Relaxed structures: In0.5625Al0.25Ga0.1875As/GaAs0.0625Sb0.9375 on InP(001)

Each layer is strained to the substrate's lattice, and an alloy is one quasirandom cell.

A superlattice of the two layers (Al6As26Ga28In14Sb22), relaxed in r2SCAN:
96
Lattice="8.3226 0 0 0 8.3226 0 0 0 36.4915" pbc="T T T"
In 0.005 4.183 0.704
Al 4.154 4.183 0.69
Al 4.177 8.303 0.708
In 8.293 8.304 0.693
As 2.171 0.001 2.103
As 2.193 4.16 2.148
As 6.129 4.251 2.179
As 6.141 8.232 2.184
Ga 6.186 6.25 3.647
In 2.137 2.058 3.703
In 6.19 2.073 3.682
In 2.126 6.262 3.697
As 8.201 6.242 5.061
As 8.319 2.085 5.19
As 4.279 6.339 5.201
As 4.17 1.976 5.335
In 4.198 4.199 6.708
In 8.273 4.206 6.711
Al 4.202 8.278 6.718
In 8.277 8.283 6.71
As 2.187 8.208 8.128
As 6.129 -0.001 8.248
As 2.088 4.261 8.219
As 6.223 4.155 8.339
In 2.144 2.054 9.644
Al 6.193 2.059 9.65
Ga 2.136 6.255 9.626
Ga 6.194 6.258 9.634
As 0.001 6.263 10.887
As 8.218 2.062 10.996
As 4.169 6.241 11.094
As 4.287 2.078 11.208
Al 4.205 4.195 12.527
In 8.268 4.202 12.49
Al 4.197 8.287 12.519
In 8.28 8.283 12.522
As 2.167 4.165 13.879
As 2.179 8.319 13.893
As 6.136 8.204 14.032
As 6.145 4.274 14.057
In 2.116 2.085 15.452
In 6.206 2.059 15.498
In 2.108 6.238 15.46
Ga 6.199 6.26 15.537
As 8.25 6.262 16.942
As 0.02 2.061 17.014
As 4.22 6.255 17.018
As 4.14 2.066 17.093
Ga 8.309 4.178 18.302
Ga 4.171 4.177 18.365
Ga 0.062 8.308 18.392
Ga 4.094 8.306 18.437
Sb 6.251 -0.001 19.926
Sb 2.062 4.185 19.881
Sb 6.256 4.162 19.916
As 2.068 8.304 19.866
Ga 2.073 1.985 21.334
Ga 2.073 6.344 21.373
Ga 6.248 2.082 21.477
Ga 6.249 6.241 21.478
Sb 0.034 2.066 22.99
Sb 4.127 2.067 22.98
Sb 0.025 6.26 23.004
Sb 4.137 6.259 22.993
Ga 0.002 0.005 24.578
Ga 4.159 0.005 24.575
Ga 0.021 4.16 24.557
Ga 4.144 4.16 24.556
Sb 2.079 0.002 26.143
Sb 6.245 0.004 26.14
Sb 2.08 4.163 26.146
Sb 6.247 4.162 26.14
Ga 2.075 2.081 27.706
Ga 6.251 2.068 27.729
Ga 2.076 6.244 27.708
Ga 6.251 6.259 27.73
Sb 0.018 2.063 29.307
Sb 4.147 2.06 29.274
Sb 0.02 6.264 29.312
Sb 4.146 6.266 29.279
Ga 4.16 4.16 30.797
Ga 0.1 0.005 30.939
Ga 4.073 0.006 30.894
Ga 0.005 4.16 30.852
As 2.112 0.013 32.396
Sb 6.223 0.004 32.394
Sb 2.111 4.153 32.389
Sb 6.216 4.161 32.383
Ga 2.133 1.991 33.898
Ga 6.195 6.241 33.949
Ga 2.132 6.336 33.852
Ga 6.197 2.084 33.957
Sb 0.009 2.076 35.414
Sb 0.026 6.25 35.374
Sb 4.137 6.258 35.548
Sb 4.162 2.068 35.589
